Relaxed surfaces of TaW7 (Im-3m)

Miller indices refer to the conventional cell with roughly a = 6.4 Å. A slab's termination, or an adsorbate's site, needn't be the most stable one. Unless it was free, the lattice is the bulk crystal's, which may come from another functional.

A (110) slab with Cl added as an adsorbate (ClTa4W28), relaxed in RPBE with the first 16 atoms held:
33
Lattice="3.706 5.2411 0 -7.412 5.2411 0 0 0 21.7084" pbc="T T F"
W -1.859 1.314 6.289
W 0.916 1.295 6.259
W -5.553 3.927 6.289
W -2.769 3.946 6.259
W 0.006 3.927 6.289
W 2.79 3.946 6.259
W -0.937 6.536 6.259
W -3.712 6.555 6.289
W 0 0 8.469
Ta -3.706 2.621 8.469
W -0.927 2.621 8.469
Ta 1.853 2.621 8.469
W -4.633 5.241 8.469
W -1.853 5.241 8.469
W 0.927 5.241 8.469
W -2.78 7.862 8.469
W 0.915 1.318 10.734
W -2.778 3.932 10.738
W -0.931 6.548 10.744
W -1.841 1.304 10.759
W -0.009 3.937 10.755
W -3.697 6.549 10.771
W -4.63 9.169 10.77
W -1.87 9.18 10.767
W -3.712 2.63 12.915
W -0.92 2.621 12.923
W 1.778 2.605 12.941
W -4.621 5.226 12.9
W 0.884 5.288 12.915
Ta -1.867 5.238 13.031
W -2.729 7.842 12.956
Ta 0.005 0.038 13.068
Cl -4.076 8.697 14.908

A (110) slab with Cl added as an adsorbate (ClTa4W28), relaxed in RPBE with the first 16 atoms held:
33
Lattice="3.706 5.2411 0 -7.412 5.2411 0 0 0 21.7084" pbc="T T F"
Ta 0 0 6.192
Ta -1.853 5.241 6.192
W -3.706 2.621 6.293
W -0.927 2.621 6.301
W 1.853 2.621 6.293
W -4.633 5.241 6.301
W 0.927 5.241 6.301
W -2.78 7.862 6.301
W -1.853 1.31 8.469
W 0.927 1.31 8.469
W -5.559 3.931 8.469
W -2.78 3.931 8.469
W 0 3.931 8.469
W 2.78 3.931 8.469
W -3.706 6.551 8.469
W -0.927 6.551 8.469
Ta -3.704 2.619 10.735
W -7.4 5.233 10.732
W -1.852 5.241 10.744
W -0.922 2.619 10.769
Ta 1.851 2.622 10.77
W -4.635 5.241 10.756
W 0.93 5.237 10.769
W -2.78 7.864 10.756
W -1.869 1.322 12.916
W -5.563 3.934 12.931
W -3.649 6.511 12.924
W -2.767 3.928 12.961
W -0.051 3.967 12.959
W -6.488 6.481 12.994
W -0.919 6.541 12.961
W -4.567 9.198 12.994
Cl 1.276 3.029 14.868

A (110) slab with Cl added as an adsorbate (ClTa4W28), relaxed in RPBE with the first 16 atoms held:
33
Lattice="3.706 5.2411 0 -7.412 5.2411 0 0 0 21.7084" pbc="T T F"
W -1.859 1.314 6.289
W 0.916 1.295 6.259
W -5.553 3.927 6.289
W -2.769 3.946 6.259
W 0.006 3.927 6.289
W 2.79 3.946 6.259
W -0.937 6.536 6.259
W -3.712 6.555 6.289
W 0 0 8.469
Ta -3.706 2.621 8.469
W -0.927 2.621 8.469
Ta 1.853 2.621 8.469
W -4.633 5.241 8.469
W -1.853 5.241 8.469
W 0.927 5.241 8.469
W -2.78 7.862 8.469
W -5.57 3.938 10.749
W -0.001 3.931 10.735
W -3.697 6.545 10.744
W -1.843 1.303 10.771
W 0.922 1.311 10.753
W -2.775 3.925 10.761
W 2.777 3.934 10.753
W -0.919 6.549 10.761
W -0.878 2.619 12.944
W 1.84 2.63 12.928
W 0.944 5.196 12.944
W -4.617 5.25 12.913
W -2.783 7.844 12.913
W -3.765 2.662 12.954
Ta -7.363 5.206 13.044
Ta -1.858 5.245 13.008
Cl -2.398 1.696 14.857

A (110) slab with Cl added as an adsorbate (ClTa4W28), relaxed in RPBE with the first 16 atoms held:
33
Lattice="3.706 5.2411 0 -7.412 5.2411 0 0 0 21.7084" pbc="T T F"
W -1.859 1.314 6.289
W 0.916 1.295 6.259
W -5.553 3.927 6.289
W -2.769 3.946 6.259
W 0.006 3.927 6.289
W 2.79 3.946 6.259
W -0.937 6.536 6.259
W -3.712 6.555 6.289
W 0 0 8.469
Ta -3.706 2.621 8.469
W -0.927 2.621 8.469
Ta 1.853 2.621 8.469
W -4.633 5.241 8.469
W -1.853 5.241 8.469
W 0.927 5.241 8.469
W -2.78 7.862 8.469
W 0.927 1.311 10.747
W -2.778 3.933 10.746
W 2.779 3.93 10.747
W -0.928 6.549 10.746
W -1.824 1.29 10.772
W -0.022 3.946 10.754
W -5.588 3.952 10.772
W -3.684 6.536 10.754
W -3.706 2.621 12.901
W -0.936 2.63 12.909
W 1.853 2.621 12.862
W -4.62 5.236 12.909
W 0.914 5.247 12.909
W -2.77 7.852 12.909
Ta -1.853 5.241 13.049
Ta 0 0 13.281
Cl 0 0 15.626
